Relaxed structures from a DFT study of interstitial H in amorphous Ga-Zn oxide (Ga:Zn = 5:1)

They can include metastable forms and reference structures, such as a clean host or a free molecule. Learned potentials proposed many of the starting structures, and made any amorphous part.

A periodic cell (Ga60HO102Zn12, charge +1), relaxed in r2SCAN:
175
Lattice="12.78 0 0 0 12.78 0 0 0 12.78" pbc="T T T"
O 12.11 0.09 0.026
Zn 9.447 3.865 0.161
O 12.137 5.384 0.253
Ga 1.015 6.152 0.331
Ga 9.974 8.693 0.282
O 6.805 5.202 0.45
O 1.81 4.492 0.54
O 10.76 10.394 0.646
O 4.982 2.174 0.733
Ga 7.194 9.238 0.652
O 8.231 2.388 0.776
O 8.384 7.804 0.826
O 10.971 2.694 0.895
Ga 0.063 3.457 0.937
O 0.698 9.537 0.92
O 2.271 12.592 0.96
Zn 4.896 4.275 1.282
Ga 8.059 12.348 1.339
Ga 0.554 0.166 1.484
O 9.587 5.259 1.526
Ga 8.008 6.139 1.457
Zn 4.013 0.575 1.563
Ga 6.604 2.187 1.609
Ga 4.564 7.508 1.564
O 11.025 8.201 1.803
O 7.799 10.593 1.823
O 1.3 6.781 2.037
O 6.117 8.361 2.045
O 9.537 0.245 2.187
O 0.773 1.935 2.196
Ga 9.684 2.122 2.229
O 4.327 5.872 2.232
O 3.353 8.816 2.178
O 6.738 0.489 2.269
Zn 10.891 6.38 2.3
Ga 1.514 8.62 2.253
Ga 11.722 9.955 2.265
O 12.635 4.37 2.67
O 12.39 11.874 2.651
O 6.014 3.469 2.78
O 4.525 11.975 2.972
O 3.782 1.807 3.248
Ga 1.388 5.362 3.228
O 7.308 6.175 3.171
O 8.702 3.275 3.415
O 0.307 9.206 3.489
Ga 8.56 10.396 3.485
O 10.36 10.617 3.511
Ga 10.845 12.497 3.548
O 10.992 1.7 3.622
Ga 2.035 1.974 3.633
Ga 6.753 7.891 3.796
Ga 12.235 2.983 3.899
O 2.755 4.314 3.863
Ga 7.133 4.493 3.899
Ga 5.994 12.69 3.932
Ga 3.867 9.044 3.976
O 8.445 8.669 4.088
Zn 4.208 5.737 4.193
O 10.723 6.587 4.28
Ga 3.305 12.007 4.337
Ga 4.875 2.766 4.404
O 7.506 11.641 4.43
O 1.805 0.29 4.542
O 5.563 9.326 4.52
O 3.242 7.409 4.559
O 2.69 10.292 4.634
O 6.337 1.59 4.808
O 0.964 2.761 4.92
O 5.49 4.462 4.984
O 0.838 5.665 4.984
Ga 9.433 3.546 5.07
Ga 9.871 7.999 5.1
Ga 0.942 9.792 5.097
O 11.212 3.914 5.236
Ga 11.843 5.64 5.351
O 10.447 12.45 5.427
O 8.151 4.795 5.517
O 6.291 7.197 5.51
O 4.586 12.549 5.554
Ga 2.065 4.191 5.72
O 0.166 11.188 5.927
O 3.658 2.643 5.995
O 11.252 8.897 5.951
Ga 0.856 0.073 6.17
O 9.053 2.143 6.175
O 1.17 8.323 6.237
Ga 7.642 11.399 6.237
Ga 7.255 1.639 6.446
Ga 2.709 7.224 6.382
Ga 5.649 8.811 6.392
Zn 10.982 10.816 6.424
O 3.284 5.471 6.467
Ga 7.472 6.191 6.514
Ga 10.464 1.019 6.626
O 8.939 7.373 6.623
O 8.995 10.255 6.599
Ga 3.89 0.98 6.746
O 12.353 1.304 6.854
O 6.14 10.547 6.916
Zn 4.957 4.404 6.963
O 11.838 6.228 7.101
Ga 12.378 8 7.116
O 3.97 8.444 7.079
O 7.282 0.027 7.321
O 2.319 0.105 7.352
O 6.26 2.79 7.383
O 1.292 4.056 7.436
Ga 8.504 8.858 7.685
O 6.31 5.681 7.883
Ga 0.054 2.734 7.972
O 6.759 8.347 7.982
O 11.702 11.36 8.319
O 4.724 0.439 8.413
O 9.919 0.912 8.379
Ga 5.819 11.57 8.421
O 11.224 3.571 8.451
Ga 11.193 5.394 8.608
O 2.063 7.449 8.649
Ga 3.235 9.001 8.708
O 1.757 10.243 8.684
O 12.104 8.516 8.835
Ga 2.574 3.77 8.857
O 4.402 3.781 8.863
Ga 2.682 11.877 8.921
H 5.144 1.083 9.008
Ga 5.934 7.103 9.028
O 4.193 10.755 9.008
O 1.432 2.304 9.126
O 9.656 6.333 9.08
Ga 6.241 3.2 9.158
Ga 0.007 10.187 9.188
Zn 9.657 2.632 9.324
O 9.159 9.359 9.293
O 8.018 3.782 9.429
Ga 11.008 12.658 9.396
O 4.564 8.092 9.834
Zn 10.463 8.083 9.816
O 12.268 5.896 10.048
Ga 1.269 6.524 9.967
O 6.935 11.356 9.96
Ga 8.426 5.416 10.12
O 12.161 0.97 10.28
O 2.157 4.928 10.276
O 6.266 1.932 10.509
O 6.815 6.341 10.514
Ga 8.619 10.62 10.526
O 2.012 12.556 10.478
Ga 1.243 1.471 10.77
O 10.16 11.695 10.766
O 12.716 10.272 11.064
O 9.737 2.057 11.194
O 2.877 2.294 11.363
O 9.65 5.018 11.431
Ga 4.477 8.907 11.504
Zn 7.91 1.577 11.585
Zn 4.688 1.712 11.629
Ga 11.182 5.998 11.621
O 2.879 9.804 11.63
O 1.304 7.342 11.712
O 10.819 7.788 11.666
Ga 6.137 11.656 11.654
Ga 2.777 4.04 11.807
Ga 11.39 1.655 11.952
O 0.238 2.59 12.048
Ga 5.723 5.89 11.957
Ga 1.163 9.219 11.993
O 4.633 12.545 12.014
O 4.499 4.557 12.09
O 8.52 9.687 12.065
Ga 11.468 11.313 12.067
Zn 2.846 11.781 12.078
O 5.814 9.915 12.29
O 7.617 12.544 12.351
O 4.699 7.371 12.505

A periodic cell (Ga60HO102Zn12, charge +1), relaxed in HSE06:
175
Lattice="12.78 0 0 0 12.78 0 0 0 12.78" pbc="T T T"
O 12.1 0.084 0.027
Zn 9.453 3.883 0.187
O 12.141 5.365 0.229
Ga 1.005 6.146 0.333
Ga 9.974 8.697 0.278
O 6.799 5.222 0.448
O 1.803 4.491 0.523
O 10.777 10.386 0.63
O 4.994 2.169 0.735
Ga 7.195 9.25 0.657
O 8.228 2.394 0.776
O 8.38 7.82 0.831
O 10.965 2.695 0.891
Ga 0.06 3.456 0.927
O 0.705 9.524 0.916
O 2.267 12.598 0.956
Zn 4.908 4.282 1.282
Ga 8.058 12.352 1.342
Ga 0.551 0.166 1.476
O 9.571 5.289 1.534
Ga 7.991 6.159 1.457
Zn 3.996 0.598 1.577
Ga 6.609 2.186 1.618
Ga 4.571 7.514 1.563
O 11.021 8.216 1.801
O 7.802 10.6 1.826
O 1.29 6.774 2.036
O 6.117 8.37 2.051
O 9.535 0.248 2.186
O 0.771 1.923 2.199
Ga 9.683 2.119 2.226
O 4.335 5.881 2.225
O 3.347 8.799 2.188
O 6.749 0.493 2.279
Zn 10.842 6.419 2.336
Ga 1.508 8.61 2.251
Ga 11.721 9.963 2.261
O 12.387 11.876 2.642
O 12.64 4.355 2.657
O 6.019 3.468 2.78
O 4.522 11.999 2.98
Ga 1.368 5.356 3.226
O 7.296 6.183 3.17
O 3.765 1.832 3.251
O 8.7 3.275 3.405
O 0.315 9.217 3.485
Ga 8.562 10.399 3.484
O 10.355 10.627 3.496
Ga 10.847 12.5 3.54
O 10.993 1.701 3.611
Ga 2.021 1.958 3.64
Ga 6.755 7.901 3.801
Ga 12.23 2.985 3.889
O 2.743 4.338 3.873
Ga 7.124 4.5 3.894
Ga 5.997 12.691 3.933
Ga 3.862 9.037 3.977
O 8.445 8.678 4.097
Zn 4.198 5.732 4.18
O 10.709 6.6 4.305
Ga 3.309 12.002 4.345
Ga 4.871 2.76 4.417
O 7.5 11.632 4.434
O 5.553 9.32 4.526
O 1.814 0.287 4.562
O 3.249 7.409 4.57
O 2.692 10.29 4.627
O 6.329 1.584 4.813
O 0.959 2.772 4.907
O 5.483 4.459 4.978
O 0.813 5.659 4.976
Ga 9.42 3.542 5.059
Ga 9.857 8.008 5.126
Ga 0.949 9.787 5.096
O 11.195 3.918 5.213
Ga 11.826 5.636 5.356
O 10.471 12.452 5.422
O 8.145 4.797 5.505
O 6.301 7.21 5.511
O 4.585 12.543 5.556
Ga 2.051 4.208 5.713
O 0.184 11.178 5.938
O 3.669 2.629 5.999
O 11.247 8.897 5.959
Ga 0.862 0.062 6.184
O 9.056 2.134 6.158
O 1.169 8.316 6.235
Ga 7.637 11.392 6.237
Ga 7.259 1.634 6.443
Ga 2.716 7.229 6.382
Ga 5.644 8.812 6.394
Zn 10.989 10.817 6.429
O 3.267 5.474 6.478
Ga 7.466 6.189 6.51
Ga 10.472 1.021 6.616
O 8.926 7.375 6.638
O 8.988 10.252 6.606
Ga 3.891 0.968 6.745
O 12.363 1.304 6.849
O 6.144 10.543 6.926
Zn 4.951 4.4 6.962
O 11.833 6.229 7.1
Ga 12.377 7.999 7.113
O 3.967 8.446 7.085
O 7.294 0.025 7.31
O 2.324 0.104 7.365
O 6.284 2.797 7.38
O 1.3 4.036 7.429
Ga 8.489 8.862 7.691
O 6.303 5.691 7.875
Ga 0.059 2.73 7.968
O 6.75 8.35 7.984
O 11.709 11.361 8.325
O 4.745 0.432 8.399
O 9.939 0.917 8.367
O 11.238 3.575 8.45
Ga 5.818 11.56 8.427
Ga 11.205 5.394 8.611
O 2.063 7.46 8.67
Ga 3.236 9.001 8.713
O 1.76 10.243 8.697
O 12.097 8.525 8.823
Ga 2.577 3.764 8.854
O 4.402 3.762 8.853
Ga 2.681 11.871 8.928
H 5.154 1.073 8.999
Ga 5.938 7.104 9.028
O 4.191 10.755 9.008
O 1.424 2.313 9.133
O 9.668 6.316 9.092
Ga 6.247 3.19 9.152
Ga 0.01 10.184 9.189
Zn 9.668 2.632 9.322
O 9.146 9.345 9.299
O 8.018 3.782 9.428
Ga 11.011 12.659 9.394
O 4.572 8.097 9.836
Zn 10.464 8.075 9.812
O 12.274 5.903 10.047
Ga 1.277 6.522 9.977
O 6.941 11.351 9.961
Ga 8.429 5.407 10.123
O 12.168 0.952 10.288
O 2.167 4.928 10.266
O 6.27 1.938 10.508
O 6.813 6.328 10.507
Ga 8.623 10.612 10.525
O 2.022 12.561 10.479
Ga 1.248 1.471 10.768
O 10.166 11.681 10.752
O 12.724 10.265 11.062
O 9.746 2.032 11.181
O 2.88 2.302 11.355
O 9.649 5.009 11.434
Ga 4.483 8.911 11.504
Zn 7.915 1.579 11.589
Zn 4.691 1.709 11.631
Ga 11.178 5.992 11.615
O 2.885 9.798 11.64
O 1.301 7.337 11.719
O 10.8 7.774 11.667
Ga 6.147 11.655 11.653
Ga 2.78 4.044 11.801
Ga 11.391 1.646 11.95
Ga 5.719 5.897 11.953
Ga 1.17 9.213 11.994
O 4.643 12.54 11.987
O 0.24 2.568 12.056
O 4.494 4.572 12.093
O 8.522 9.696 12.071
Ga 11.473 11.311 12.055
Zn 2.859 11.783 12.079
O 5.822 9.917 12.285
O 7.614 12.546 12.359
O 4.713 7.382 12.506

A periodic cell (Ga60HO102Zn12, charge +1), relaxed in r2SCAN:
175
Lattice="12.78 0 0 0 12.78 0 0 0 12.78" pbc="T T T"
O 12.086 0.1 0.053
Zn 9.415 3.876 0.209
O 12.089 5.371 0.301
O 6.691 5.531 0.292
Ga 9.998 8.703 0.313
Ga 0.951 6.165 0.426
O 4.988 1.79 0.625
O 1.767 4.507 0.561
Ga 7.215 9.313 0.711
O 10.769 10.401 0.66
O 8.199 2.413 0.781
O 10.946 2.706 0.922
Ga 0.035 3.479 0.961
O 8.435 7.937 1.022
O 0.655 9.579 1.026
O 2.251 12.605 0.953
Zn 5.123 4.613 1.228
Ga 7.946 6.238 1.386
Ga 4.555 7.677 1.445
Ga 8.103 12.357 1.384
Ga 0.535 0.161 1.5
Ga 6.524 2.113 1.523
O 9.517 5.338 1.474
Zn 3.966 0.503 1.647
O 11.104 8.197 1.798
O 7.848 10.627 1.884
O 1.289 6.815 2.1
O 6.093 8.453 2.078
O 9.601 0.237 2.193
O 0.747 1.937 2.194
Ga 9.685 2.098 2.232
O 4.265 6.062 2.155
O 3.345 8.949 2.161
O 6.823 0.501 2.342
Zn 10.811 6.416 2.339
Ga 1.527 8.647 2.328
Ga 11.754 9.955 2.286
O 5.996 3.515 2.587
O 12.656 4.376 2.702
O 12.398 11.873 2.684
O 4.547 11.957 3.045
O 7.225 6.163 3.098
O 3.783 1.824 3.222
Ga 1.407 5.373 3.252
O 8.729 3.263 3.363
O 10.375 10.595 3.541
Ga 2.035 1.959 3.593
O 0.346 9.237 3.583
Ga 8.568 10.387 3.557
Ga 10.859 12.48 3.584
O 10.986 1.712 3.681
Ga 7.159 4.438 3.773
Ga 6.749 7.889 3.784
Ga 12.255 2.983 3.918
O 2.809 4.366 3.861
Ga 3.934 9.158 3.929
Ga 6.046 12.7 3.962
Zn 4.269 5.788 4.092
O 8.452 8.633 4.094
O 10.751 6.629 4.31
Ga 4.849 2.774 4.381
O 1.81 0.277 4.465
O 3.293 7.488 4.473
O 7.471 11.575 4.508
Ga 3.368 12.073 4.452
O 5.6 9.341 4.599
O 6.394 1.684 4.726
O 2.775 10.342 4.745
O 1.013 2.767 4.903
O 5.521 4.455 4.881
Ga 9.487 3.528 5.012
O 0.889 5.709 5.01
Ga 9.879 8.033 5.142
O 11.249 3.952 5.232
Ga 1.007 9.873 5.156
O 8.189 4.768 5.361
Ga 11.887 5.677 5.361
O 10.446 12.416 5.448
O 6.262 7.151 5.476
O 4.707 12.652 5.576
Ga 2.142 4.169 5.717
O 3.711 2.695 5.993
O 11.26 8.918 6.015
O 0.225 11.264 5.983
Ga 0.886 0.192 6.115
O 9.055 2.212 6.196
Ga 2.72 7.243 6.217
O 1.222 8.385 6.316
Ga 7.554 11.302 6.335
Ga 7.286 1.565 6.365
Ga 7.507 6.113 6.358
Ga 5.62 8.729 6.432
O 3.301 5.522 6.454
Zn 10.993 10.821 6.471
Ga 10.415 1.006 6.621
O 8.943 7.291 6.612
O 8.917 10.116 6.59
O 12.316 1.35 6.786
Ga 4.23 1.038 6.937
Zn 4.88 4.319 6.878
O 11.909 6.25 7.125
O 3.926 8.399 7.129
O 6.08 10.443 7.122
O 7.569 0.035 7.234
Ga 12.405 8.031 7.157
O 2.327 0.428 7.279
O 5.904 2.2 7.438
O 1.335 4.041 7.417
O 6.429 5.354 7.658
Ga 8.453 8.732 7.709
Ga 0.049 2.746 7.909
O 6.703 8.133 7.989
O 11.768 11.362 8.345
O 9.962 0.888 8.381
O 11.236 3.565 8.432
O 4.436 12.522 8.506
Ga 11.244 5.375 8.604
Ga 3.113 8.979 8.699
O 1.938 10.46 8.678
O 4.391 3.766 8.824
Ga 5.617 11.111 8.775
Ga 2.551 3.74 8.89
Ga 6.073 6.668 8.865
O 2.01 7.558 8.902
O 12.182 8.583 8.874
Ga 2.614 12.24 8.851
Ga 6.175 2.966 9.119
O 9.709 6.274 9.076
O 1.342 2.356 9.17
O 7.987 3.645 9.245
Ga 0.141 10.252 9.214
Zn 9.671 2.577 9.302
O 9.143 9.261 9.291
Ga 11.016 12.634 9.414
H 3.86 6.059 9.703
O 4.581 9.684 9.656
Zn 10.52 8.055 9.813
O 4.565 6.691 9.919
Ga 8.496 5.235 10.039
O 6.98 11.284 10.033
O 12.266 5.878 10.095
Ga 1.221 6.537 10.124
O 12.114 0.968 10.328
O 2.238 4.985 10.287
O 7.014 6.256 10.415
Ga 8.643 10.532 10.525
O 1.876 12.622 10.465
O 6.282 2.008 10.652
Ga 1.159 1.539 10.812
O 10.157 11.64 10.755
O 12.732 10.287 11.087
O 9.725 2.025 11.182
O 2.843 2.34 11.332
O 9.694 4.866 11.379
Zn 4.605 1.589 11.515
Ga 4.477 9.276 11.506
O 4.554 12.402 11.492
Zn 7.909 1.646 11.625
Ga 11.136 5.953 11.65
Ga 5.575 6.075 11.668
O 10.768 7.741 11.683
Ga 6.198 11.761 11.704
O 1.245 7.364 11.835
O 2.781 9.886 11.783
Ga 2.796 4.061 11.873
Ga 11.347 1.662 11.981
Zn 2.773 11.857 12.042
O 0.185 2.623 12.071
O 4.481 4.657 12.147
Ga 1.109 9.239 12.102
O 8.523 9.659 12.088
Ga 11.456 11.326 12.074
O 4.717 7.641 12.369
O 7.644 12.611 12.413
O 5.82 10.104 12.476

A periodic cell (Ga60HO102Zn12, charge +1), relaxed in HSE06:
175
Lattice="12.78 0 0 0 12.78 0 0 0 12.78" pbc="T T T"
O 12.075 0.094 0.056
Zn 9.427 3.894 0.234
O 12.094 5.353 0.272
O 6.684 5.554 0.292
Ga 10 8.705 0.305
Ga 0.94 6.16 0.427
O 1.762 4.51 0.539
O 5 1.795 0.636
O 10.787 10.393 0.641
Ga 7.22 9.324 0.712
O 8.202 2.417 0.778
O 10.944 2.706 0.917
Ga 0.035 3.479 0.949
O 8.436 7.948 1.019
O 0.659 9.565 1.022
O 2.247 12.614 0.952
Zn 5.124 4.621 1.226
Ga 7.93 6.258 1.387
Ga 4.563 7.683 1.443
Ga 8.103 12.364 1.385
Ga 0.532 0.165 1.492
Ga 6.534 2.117 1.532
O 9.502 5.364 1.485
Zn 3.956 0.526 1.656
O 11.102 8.21 1.794
O 7.851 10.635 1.882
O 4.271 6.072 2.149
O 1.283 6.809 2.098
O 6.097 8.458 2.079
O 9.598 0.241 2.191
O 0.747 1.929 2.198
Ga 9.688 2.096 2.227
O 3.342 8.933 2.171
O 6.834 0.507 2.35
Ga 1.523 8.638 2.324
Ga 11.756 9.963 2.277
Zn 10.753 6.461 2.378
O 6.009 3.523 2.578
O 12.66 4.363 2.685
O 12.396 11.877 2.674
O 7.219 6.172 3.1
O 4.546 11.983 3.054
O 3.771 1.85 3.229
Ga 1.384 5.371 3.252
O 8.727 3.261 3.354
Ga 8.571 10.387 3.549
O 10.372 10.605 3.523
Ga 2.024 1.951 3.6
O 0.356 9.25 3.576
Ga 10.861 12.483 3.574
O 10.988 1.712 3.669
Ga 7.151 4.444 3.765
Ga 6.75 7.898 3.788
Ga 12.25 2.986 3.906
O 2.79 4.388 3.87
Ga 3.928 9.15 3.933
Ga 6.052 12.7 3.961
Zn 4.254 5.779 4.078
O 8.451 8.64 4.098
O 10.729 6.648 4.338
Ga 4.845 2.763 4.405
O 1.823 0.28 4.487
O 3.295 7.487 4.482
O 7.464 11.561 4.505
Ga 3.375 12.073 4.463
O 5.588 9.332 4.604
O 6.389 1.676 4.733
O 2.779 10.343 4.739
O 1.005 2.779 4.891
O 5.512 4.449 4.871
Ga 9.473 3.522 5.001
O 0.858 5.701 5.002
O 11.23 3.959 5.204
Ga 9.858 8.049 5.176
Ga 1.015 9.871 5.152
O 8.18 4.765 5.349
Ga 11.863 5.677 5.364
O 10.471 12.417 5.443
O 6.271 7.162 5.479
O 4.709 12.65 5.585
Ga 2.12 4.187 5.71
O 3.722 2.69 6.004
O 11.258 8.92 6.021
O 0.249 11.258 5.993
Ga 0.898 0.186 6.131
O 9.057 2.204 6.182
Ga 2.725 7.253 6.22
O 1.218 8.379 6.311
Ga 7.557 11.285 6.327
Ga 7.291 1.549 6.365
Ga 7.499 6.105 6.351
Ga 5.614 8.726 6.435
O 3.276 5.529 6.461
Zn 11.012 10.824 6.473
Ga 10.421 1.004 6.611
O 8.925 7.286 6.629
O 8.906 10.088 6.585
O 12.327 1.35 6.783
Ga 4.239 1.032 6.946
Zn 4.857 4.329 6.873
O 11.9 6.253 7.123
O 3.919 8.409 7.132
O 6.093 10.431 7.133
O 7.619 0.021 7.208
Ga 12.404 8.03 7.154
O 2.335 0.429 7.294
O 1.342 4.025 7.413
O 5.913 2.155 7.452
O 6.419 5.353 7.645
Ga 8.428 8.727 7.72
Ga 0.053 2.744 7.907
O 6.684 8.123 7.997
O 9.986 0.894 8.371
O 11.248 3.571 8.427
O 11.773 11.362 8.35
O 4.439 12.499 8.505
Ga 11.254 5.375 8.605
Ga 3.11 8.986 8.703
O 1.937 10.464 8.687
O 4.393 3.747 8.809
Ga 5.617 11.095 8.781
Ga 2.555 3.736 8.887
Ga 6.071 6.65 8.865
O 2.008 7.578 8.927
O 12.174 8.59 8.862
Ga 2.622 12.236 8.857
Ga 6.177 2.955 9.114
O 9.72 6.257 9.089
O 1.332 2.371 9.177
O 7.987 3.644 9.235
Ga 0.141 10.247 9.213
Zn 9.678 2.577 9.296
O 9.127 9.251 9.295
Ga 11.02 12.635 9.412
H 3.857 6.062 9.724
O 4.575 9.682 9.663
Zn 10.515 8.051 9.809
O 4.573 6.683 9.923
Ga 8.498 5.224 10.042
O 6.981 11.276 10.036
O 12.273 5.881 10.091
Ga 1.227 6.535 10.132
O 12.126 0.946 10.336
O 2.256 4.994 10.273
O 7.01 6.233 10.408
Ga 8.645 10.528 10.525
O 1.896 12.633 10.467
O 6.289 2.02 10.654
O 10.164 11.628 10.741
Ga 1.168 1.541 10.81
O 12.743 10.285 11.084
O 9.736 2.005 11.168
O 2.852 2.355 11.317
O 9.69 4.86 11.385
Zn 4.616 1.595 11.528
Ga 4.477 9.278 11.511
O 4.567 12.407 11.51
Zn 7.92 1.646 11.629
Ga 11.133 5.947 11.639
Ga 5.573 6.081 11.666
O 10.755 7.728 11.68
Ga 6.204 11.759 11.704
O 1.238 7.361 11.84
O 2.786 9.885 11.794
Ga 2.802 4.07 11.862
Ga 11.351 1.654 11.976
Zn 2.784 11.86 12.046
O 0.191 2.599 12.079
O 4.48 4.668 12.146
Ga 1.115 9.235 12.1
O 8.526 9.665 12.089
Ga 11.462 11.326 12.062
O 4.719 7.648 12.37
O 7.641 12.611 12.418
O 5.829 10.101 12.468

A periodic cell (Ga60HO102Zn12, charge +1), relaxed in r2SCAN:
175
Lattice="12.78 0 0 0 12.78 0 0 0 12.78" pbc="T T T"
O 12.099 0.099 0.033
Zn 9.457 3.871 0.159
O 12.119 5.375 0.216
Ga 0.989 6.162 0.292
Ga 9.947 8.697 0.26
O 1.794 4.507 0.528
O 6.76 5.202 0.472
O 10.751 10.402 0.63
O 4.983 2.235 0.739
Ga 7.176 9.247 0.662
O 8.243 2.405 0.804
O 8.352 7.804 0.825
O 10.975 2.702 0.897
Ga 0.046 3.477 0.917
O 0.67 9.551 0.908
O 2.248 12.625 0.979
Zn 4.901 4.294 1.263
Ga 8.068 12.361 1.353
Ga 0.534 0.19 1.496
Zn 4.041 0.59 1.479
O 9.554 5.267 1.522
Ga 7.971 6.144 1.462
Ga 6.607 2.206 1.618
Ga 4.559 7.521 1.557
O 10.994 8.209 1.779
O 7.794 10.605 1.826
O 1.285 6.804 1.992
O 6.097 8.387 2.074
O 9.536 0.258 2.212
O 0.754 1.964 2.221
Ga 9.687 2.136 2.241
O 4.306 5.879 2.225
Ga 1.5 8.643 2.235
O 3.339 8.805 2.191
Ga 11.698 9.958 2.246
O 6.73 0.499 2.262
Zn 10.837 6.406 2.29
O 12.622 4.391 2.655
O 12.379 11.882 2.656
O 6.023 3.481 2.814
O 4.5 11.983 2.84
Ga 1.365 5.394 3.176
O 7.273 6.192 3.184
O 3.781 1.839 3.292
O 8.7 3.297 3.427
O 0.259 9.172 3.464
Ga 8.547 10.412 3.49
O 10.35 10.613 3.512
O 10.991 1.718 3.641
Ga 2.031 2.006 3.638
Ga 10.839 12.498 3.562
Ga 6.729 7.916 3.815
Ga 12.245 2.995 3.885
O 2.709 4.373 3.912
Ga 7.131 4.519 3.923
Ga 5.961 12.636 3.897
Ga 3.848 9.04 3.988
O 8.421 8.687 4.089
Zn 4.192 5.735 4.175
Ga 3.243 11.993 4.165
O 10.648 6.624 4.266
Ga 4.957 2.73 4.388
O 7.47 11.616 4.438
O 1.802 0.318 4.521
O 2.622 10.295 4.538
O 3.254 7.41 4.602
O 5.536 9.344 4.551
O 6.372 1.539 4.79
O 0.977 2.814 4.937
O 0.764 5.762 4.927
O 5.443 4.449 5.033
Ga 9.444 3.567 5.069
Ga 9.855 8.064 5.098
Ga 0.887 9.795 5.057
O 11.219 3.95 5.216
Ga 11.771 5.696 5.328
O 4.593 12.371 5.383
O 10.391 12.465 5.421
O 8.152 4.818 5.526
O 6.304 7.228 5.545
Ga 1.885 4.387 5.705
O 0.091 11.206 5.829
O 11.252 8.921 5.949
Ga 0.835 0.047 6.15
O 9.068 2.195 6.205
O 3.98 2.357 6.188
O 1.157 8.366 6.234
Ga 7.596 11.431 6.259
Ga 7.281 1.647 6.423
Ga 2.701 7.294 6.428
Ga 5.652 8.851 6.424
Zn 10.953 10.839 6.43
O 3.219 5.508 6.498
Ga 7.531 6.243 6.516
Ga 10.456 1.029 6.621
O 8.966 7.426 6.643
O 8.965 10.28 6.591
Ga 3.929 0.562 6.767
O 12.345 1.306 6.819
H 4.81 2.574 6.751
Zn 4.969 4.723 7.024
O 6.106 10.587 6.981
O 11.836 6.245 7.088
Ga 12.371 8.023 7.12
O 3.977 8.483 7.114
O 7.314 0.076 7.32
O 6.217 2.792 7.334
O 2.256 12.744 7.319
O 1.273 4.054 7.434
Ga 8.507 8.904 7.708
O 6.386 5.752 7.898
Ga 0.052 2.708 7.964
O 6.765 8.409 8.031
O 11.744 11.366 8.299
O 9.94 0.898 8.378
O 11.226 3.558 8.435
O 4.557 0.158 8.451
Ga 11.187 5.38 8.584
O 2.056 7.437 8.613
Ga 5.771 11.512 8.555
O 1.845 10.269 8.725
Ga 2.588 3.739 8.839
O 4.417 3.845 8.803
O 12.138 8.546 8.838
Ga 3.253 8.969 8.774
Ga 2.871 11.899 8.998
O 1.45 2.273 9.093
Ga 6.188 3.057 9.144
O 9.651 6.312 9.064
Ga 5.99 7.138 9.078
Ga 0.083 10.22 9.171
Zn 9.639 2.614 9.303
O 7.991 3.735 9.343
O 9.193 9.389 9.304
O 4.274 10.559 9.324
Ga 11.037 12.648 9.386
Zn 10.486 8.085 9.796
Ga 1.258 6.51 9.934
O 4.535 7.953 9.883
O 12.253 5.902 10.021
O 6.97 11.388 10.015
Ga 8.413 5.352 10.07
O 2.134 4.91 10.243
O 12.189 0.962 10.271
O 6.858 6.332 10.533
Ga 8.639 10.639 10.55
O 2.053 12.547 10.513
O 6.31 1.998 10.624
Ga 1.27 1.456 10.755
O 10.181 11.708 10.765
O 12.728 10.285 11.051
O 9.761 2.064 11.186
O 2.892 2.319 11.33
O 9.633 4.987 11.402
Ga 4.495 8.951 11.468
Zn 7.944 1.6 11.617
Zn 4.688 1.716 11.611
Ga 11.151 5.988 11.588
O 1.288 7.344 11.674
O 10.797 7.777 11.653
O 2.881 9.79 11.726
Ga 6.144 11.694 11.696
Ga 2.765 4.059 11.792
Ga 11.407 1.655 11.935
Ga 5.718 5.916 11.948
O 0.256 2.583 12.044
Ga 1.153 9.218 11.987
O 4.468 4.612 12.076
O 8.517 9.685 12.072
Ga 11.485 11.317 12.063
Zn 2.845 11.763 12.124
O 4.64 12.571 12.129
O 5.82 9.945 12.297
O 7.646 12.561 12.368
O 4.754 7.424 12.511
